Relaxed structures: Mn2Ga2Se5

Sheets with different numbers of (0001) layers were taken from layered Mn2Ga2Se5, stacked as in the bulk. Indices refer to the conventional cell of the ordered crystal (P-3m1). Each sheet stands free in vacuum, and its atoms and in-plane lattice relaxed.

Mn2Ga2Se5 (P-3m1), spin-polarized, not the ground state, relaxed in r2SCAN+rVV10:
{"group": "P-3m1", "cell": {"a": 3.865, "c": 16.014}, "sites": [["Ga", "2d", "1/3", "2/3", 0.6694], ["Mn", "2d", "1/3", "2/3", 0.0989], ["Se", "1a", 0, 0, 0], ["Se", "2d", "1/3", "2/3", 0.3983], ["Se", "2d", "1/3", "2/3", 0.8143]]}

A sheet of Mn2Ga2Se5 (P-3m1), 1 layer, spin-polarized, not the ground state, relaxed in r2SCAN+rVV10:
9
Lattice="3.8628 0 0 -1.9314 3.3453 0 0 0 25.9543" pbc="T T F"
Se 1.931 1.115 6.594
Ga 0 2.23 7.68
Se 0 2.23 10.001
Mn 1.931 1.115 11.393
Se 0 0 12.977
Mn 0 2.23 14.561
Se 1.931 1.115 15.954
Ga 1.931 1.115 18.275
Se 0 2.23 19.36

A sheet of Mn2Ga2Se5 (P-3m1), 1 layer, spin-polarized, not the ground state, relaxed in rVV10:
9
Lattice="3.9077 0 0 -1.9539 3.3842 0 0 0 25.9543" pbc="T T F"
Se 1.954 1.128 6.503
Ga 0 2.256 7.629
Se 0 2.256 10.036
Mn 1.954 1.128 11.399
Se 0 0 12.977
Mn 0 2.256 14.555
Se 1.954 1.128 15.918
Ga 1.954 1.128 18.325
Se 0 2.256 19.451

A sheet of Mn2Ga2Se5 (P-3m1), 2 layers, spin-polarized, not the ground state, relaxed in r2SCAN+rVV10:
18
Lattice="3.8637 0 0 -1.9318 3.346 0 0 0 42.045" pbc="T T F"
Se 1.932 1.115 6.616
Ga 0 2.231 7.702
Se 0 2.231 10.022
Mn 1.932 1.115 11.416
Se 0 0 12.999
Mn 0 2.231 14.584
Se 1.932 1.115 15.976
Ga 1.932 1.115 18.298
Se 0 2.231 19.382
Se 1.932 1.115 22.663
Ga 0 2.231 23.747
Se 0 2.231 26.069
Mn 1.932 1.115 27.461
Se 0 0 29.046
Mn 0 2.231 30.629
Se 1.932 1.115 32.023
Ga 1.932 1.115 34.343
Se 0 2.231 35.429

A sheet of Mn2Ga2Se5 (P-3m1), 2 layers, spin-polarized, not the ground state, relaxed in rVV10:
18
Lattice="3.9095 0 0 -1.9547 3.3857 0 0 0 42.045" pbc="T T F"
Se 1.955 1.129 6.502
Ga 0 2.257 7.627
Se 0 2.257 10.034
Mn 1.955 1.129 11.396
Se 0 0 12.974
Mn 0 2.257 14.556
Se 1.955 1.129 15.913
Ga 1.955 1.129 18.325
Se 0 2.257 19.453
Se 1.955 1.129 22.592
Ga 0 2.257 23.72
Se 0 2.257 26.132
Mn 1.955 1.129 27.489
Se 0 0 29.071
Mn 0 2.257 30.649
Se 1.955 1.129 32.011
Ga 1.955 1.129 34.418
Se 0 2.257 35.543
